Relaxed structures: Fm-3m KCl(100) on P213 FeSi(100)

5 cells of KCl(100) on 5 of FeSi(100), with [03-1] along [012]; the film is strained by −0.3% and −0.3% in the plane and +0.3% along its normal. The learned potential PET-MAD placed the film on the substrate, for up to three pairs of terminations. DFT then relaxed up to 6 Å on each side of the interface, with the rest of the substrate held and the rest of the film rigid, and the same atoms of each slab alone.

The interface (30 Cl, 110 Fe, 30 K and 110 Si atoms), relaxed in r2SCAN+rVV10:
280
Lattice="4.3987 8.7973 0 -8.7973 4.3987 0 0 0 56" pbc="T T F"
Si -0.514 1.784 7.384
Fe -2.708 2.608 7.418
Si -4.913 6.183 7.384
Si -0.514 6.183 7.384
Fe -7.107 7.007 7.418
Fe -2.708 7.007 7.418
Fe 1.69 7.007 7.418
Si -4.913 10.582 7.384
Si -0.514 10.582 7.384
Fe -2.708 11.406 7.418
Si -6.999 4.802 8.05
Si -2.601 4.802 8.05
Si 1.798 4.802 8.05
Si -2.601 9.201 8.05
Si 1.798 9.201 8.05
Fe -4.859 3.939 8.26
Fe -0.46 3.939 8.26
Fe -4.859 8.338 8.26
Fe -0.46 8.338 8.26
Fe 3.939 8.338 8.26
Fe 0.479 1.694 9.491
Si -1.795 2.604 9.528
Fe -3.919 6.093 9.491
Fe 0.48 6.093 9.491
Si -6.193 7.003 9.528
Si -1.795 7.003 9.528
Si 2.604 7.003 9.528
Fe -3.919 10.491 9.491
Fe 0.48 10.491 9.491
Si -1.795 11.401 9.528
Si -3.997 3.992 10.354
Si 0.401 3.992 10.354
Fe -6.106 4.892 10.446
Fe -1.707 4.891 10.446
Si -3.997 8.391 10.354
Si 0.401 8.391 10.354
Fe -6.106 9.29 10.446
Fe -1.707 9.29 10.446
Fe 2.691 9.29 10.446
Si -3.997 12.789 10.354
Fe -2.693 2.692 11.645
Fe -7.091 7.09 11.645
Fe -2.693 7.09 11.645
Fe 1.706 7.09 11.645
Fe -2.693 11.489 11.645
Si -0.407 1.797 11.742
Si -4.806 6.195 11.742
Si -0.407 6.195 11.742
Si -4.806 10.594 11.742
Si -0.407 10.594 11.742
Si -6.999 4.8 12.537
Si -2.601 4.8 12.537
Si 1.798 4.8 12.537
Si -2.601 9.199 12.537
Si 1.798 9.199 12.537
Fe -4.895 3.902 12.633
Fe -0.497 3.902 12.633
Fe -4.895 8.301 12.633
Fe -0.497 8.301 12.633
Fe 3.902 8.301 12.633
Fe 0.497 1.703 13.839
Fe -3.902 6.101 13.839
Fe 0.497 6.101 13.839
Fe -3.902 10.5 13.839
Fe 0.497 10.5 13.839
Si -1.798 2.601 13.934
Si -6.197 6.999 13.934
Si -1.798 6.999 13.934
Si 2.601 6.999 13.934
Si -1.798 11.398 13.934
Si -3.997 3.997 14.737
Si 0.401 3.997 14.737
Si -3.997 8.396 14.737
Si 0.401 8.396 14.737
Si -3.997 12.795 14.737
Fe -6.101 4.895 14.832
Fe -1.703 4.895 14.832
Fe -6.101 9.294 14.832
Fe -1.703 9.294 14.832
Fe 2.696 9.294 14.832
Fe -2.696 2.696 16.038
Fe -7.095 7.095 16.038
Fe -2.696 7.095 16.038
Fe 1.703 7.095 16.038
Fe -2.696 11.493 16.038
Si -0.401 1.798 16.133
Si -4.8 6.197 16.133
Si -0.401 6.197 16.133
Si -4.8 10.595 16.133
Si -0.401 10.595 16.133
Si -6.999 4.8 16.936
Si -2.601 4.8 16.936
Si 1.798 4.8 16.936
Si -2.601 9.199 16.936
Si 1.798 9.199 16.936
Fe -4.895 3.902 17.031
Fe -0.497 3.902 17.031
Fe -4.895 8.301 17.031
Fe -0.497 8.301 17.031
Fe 3.902 8.301 17.031
Fe 0.497 1.703 18.237
Fe -3.902 6.101 18.237
Fe 0.497 6.101 18.237
Fe -3.902 10.5 18.237
Fe 0.497 10.5 18.237
Si -1.798 2.601 18.333
Si -6.197 6.999 18.333
Si -1.798 6.999 18.333
Si 2.601 6.999 18.333
Si -1.798 11.398 18.333
Si -3.997 3.997 19.135
Si 0.401 3.997 19.135
Si -3.997 8.396 19.135
Si 0.401 8.396 19.135
Si -3.997 12.795 19.135
Fe -6.101 4.895 19.231
Fe -1.703 4.895 19.231
Fe -6.101 9.294 19.231
Fe -1.703 9.294 19.231
Fe 2.696 9.294 19.231
Fe -2.696 2.696 20.437
Fe -7.095 7.095 20.437
Fe -2.696 7.095 20.437
Fe 1.703 7.095 20.437
Fe -2.696 11.493 20.437
Si -0.401 1.798 20.532
Si -4.8 6.197 20.532
Si -0.401 6.197 20.532
Si -4.8 10.595 20.532
Si -0.401 10.595 20.532
Si -6.999 4.8 21.335
Si -2.601 4.8 21.335
Si 1.798 4.8 21.335
Si -2.601 9.199 21.335
Si 1.798 9.199 21.335
Fe -4.895 3.902 21.43
Fe -0.497 3.902 21.43
Fe -4.895 8.301 21.43
Fe -0.497 8.301 21.43
Fe 3.902 8.301 21.43
Fe 0.497 1.703 22.636
Fe -3.902 6.101 22.636
Fe 0.497 6.101 22.636
Fe -3.902 10.5 22.636
Fe 0.497 10.5 22.636
Si -1.798 2.601 22.731
Si -6.197 6.999 22.731
Si -1.798 6.999 22.731
Si 2.601 6.999 22.731
Si -1.798 11.398 22.731
Si -3.997 3.997 23.534
Si 0.401 3.997 23.534
Si -3.997 8.396 23.534
Si 0.401 8.396 23.534
Si -3.997 12.795 23.534
Fe -6.101 4.895 23.629
Fe -1.703 4.895 23.629
Fe -6.101 9.294 23.629
Fe -1.703 9.294 23.629
Fe 2.696 9.294 23.629
Fe -2.696 2.696 24.835
Fe -7.095 7.095 24.835
Fe -2.696 7.095 24.835
Fe 1.703 7.095 24.835
Fe -2.696 11.493 24.835
Si -0.401 1.798 24.931
Si -4.8 6.197 24.931
Si -0.401 6.197 24.931
Si -4.8 10.595 24.931
Si -0.401 10.595 24.931
Si -7.007 4.798 25.741
Si -2.601 4.791 25.741
Si 1.785 4.799 25.731
Si -2.602 9.204 25.729
Si 1.795 9.204 25.741
Fe -4.89 3.902 25.826
Fe -0.493 3.899 25.833
Fe -4.894 8.298 25.803
Fe -0.491 8.306 25.817
Fe 3.901 8.305 25.826
Fe 0.489 1.699 27.04
Fe -3.898 6.093 27.021
Fe 0.491 6.102 27.029
Fe -3.902 10.511 27.016
Fe 0.5 10.512 27.035
Si -1.792 2.609 27.146
Si -6.199 7.01 27.119
Si -1.789 7.01 27.122
Si 2.592 7.027 27.137
Si -1.796 11.415 27.126
Si -3.967 8.396 27.879
Si 0.422 8.402 27.938
Fe -6.108 9.319 27.938
Si -3.992 3.994 27.985
Si 0.406 3.993 27.988
Fe -6.105 4.898 27.981
Fe -1.699 4.903 27.993
Fe -1.696 9.314 27.974
Fe 2.693 9.301 28.018
Si -4.01 12.781 27.969
Fe -2.672 2.652 29.242
Fe -7.059 7.029 29.21
Fe 1.691 7.047 29.239
Fe -2.687 7.063 29.203
Fe -2.665 11.443 29.207
Si -4.802 6.169 29.365
Si -0.434 6.174 29.425
Si -4.809 10.577 29.398
Si -0.431 1.8 29.483
Si -0.416 10.642 29.46
Si -7.141 4.786 30.036
Si 1.809 4.789 30.036
Fe -4.862 8.338 29.964
Fe -0.532 8.385 30.041
Si -2.733 9.219 30.044
Si -2.634 4.785 30.084
Si 1.688 9.208 30.114
Fe 3.878 8.321 30.205
Fe -0.428 4.025 30.251
Fe -4.918 4.068 30.253
Cl -4.719 11.567 32.469
Cl 0.329 4.082 32.655
Cl -5.428 4.675 32.689
K 1.028 7.152 32.901
K -5.078 7.838 32.857
K 0.033 1.187 33.04
K -1.648 10.531 32.95
K -2.543 4.411 33.24
Cl -2.022 7.487 33.226
Cl 1.389 10.193 33.323
Cl -5.198 8.006 35.976
K -4.724 11.117 36.02
Cl 0.162 0.986 36.125
K 0.531 4.053 36.095
K -5.579 4.895 36.077
Cl 1.034 7.065 36.113
Cl -1.694 10.661 36.127
Cl -2.524 4.473 36.247
K -2.059 7.572 36.193
K 1.409 10.158 36.243
K 0.117 0.962 39.254
Cl 0.557 4.041 39.254
K -2.522 4.481 39.254
Cl -5.601 4.921 39.254
K 0.997 7.12 39.254
Cl -2.083 7.56 39.254
K -5.162 8 39.254
Cl 1.436 10.199 39.254
K -1.643 10.639 39.254
Cl -4.722 11.079 39.254
Cl 0.117 0.962 42.385
K 0.557 4.041 42.385
Cl -2.522 4.481 42.385
K -5.601 4.921 42.385
Cl 0.997 7.12 42.385
K -2.083 7.56 42.385
Cl -5.162 8 42.385
K 1.436 10.199 42.385
Cl -1.643 10.639 42.385
K -4.722 11.079 42.385
K 0.129 0.97 45.517
Cl 0.554 4.04 45.516
K -2.51 4.489 45.517
Cl -5.605 4.92 45.516
K 1.009 7.128 45.517
Cl -2.086 7.559 45.516
K -5.149 8.008 45.517
Cl 1.433 10.198 45.516
K -1.63 10.647 45.517
Cl -4.725 11.078 45.516
Cl 0.119 0.96 48.641
K 0.559 4.041 48.625
Cl -2.521 4.479 48.641
K -5.599 4.921 48.625
Cl 0.998 7.118 48.641
K -2.08 7.56 48.625
Cl -5.16 7.997 48.641
K 1.439 10.199 48.625
Cl -1.641 10.637 48.641
K -4.719 11.079 48.625

The strained slab of Fm-3m KCl(100) alone (30 Cl and 30 K atoms), relaxed in r2SCAN+rVV10:
60
Lattice="4.3987 8.7973 0 -8.7973 4.3987 0 0 0 28.8" pbc="T T F"
K 0.136 0.95 6.601
Cl 0.578 4.043 6.588
K -2.497 4.483 6.624
Cl -5.584 4.912 6.581
K 1.011 7.12 6.618
Cl -2.068 7.559 6.594
K -5.142 7.996 6.618
Cl 1.455 10.201 6.585
K -1.627 10.638 6.616
Cl -4.71 11.082 6.595
Cl 0.129 0.956 9.704
K 0.572 4.036 9.704
Cl -2.508 4.478 9.712
K -5.591 4.92 9.7
Cl 1.011 7.117 9.713
K -2.067 7.559 9.71
Cl -5.149 7.996 9.711
K 1.454 10.196 9.705
Cl -1.625 10.637 9.706
K -4.705 11.074 9.711
K 0.124 0.96 12.832
Cl 0.564 4.039 12.832
K -2.515 4.479 12.832
Cl -5.594 4.919 12.832
K 1.004 7.118 12.832
Cl -2.075 7.558 12.832
K -5.154 7.998 12.832
Cl 1.444 10.197 12.832
K -1.636 10.637 12.832
Cl -4.715 11.077 12.832
Cl 0.124 0.96 15.962
K 0.564 4.039 15.962
Cl -2.515 4.479 15.962
K -5.594 4.919 15.962
Cl 1.004 7.118 15.962
K -2.075 7.558 15.962
Cl -5.154 7.998 15.962
K 1.444 10.197 15.962
Cl -1.636 10.637 15.962
K -4.715 11.077 15.962
K 0.136 0.968 19.095
Cl 0.561 4.037 19.094
K -2.503 4.487 19.095
Cl -5.597 4.917 19.094
K 1.016 7.126 19.095
Cl -2.078 7.557 19.094
K -5.142 8.006 19.095
Cl 1.441 10.196 19.094
K -1.623 10.645 19.095
Cl -4.718 11.075 19.094
Cl 0.126 0.957 22.219
K 0.566 4.039 22.202
Cl -2.513 4.476 22.219
K -5.592 4.918 22.202
Cl 1.006 7.115 22.219
K -2.073 7.558 22.202
Cl -5.152 7.995 22.219
K 1.446 10.197 22.202
Cl -1.634 10.634 22.219
K -4.712 11.077 22.202
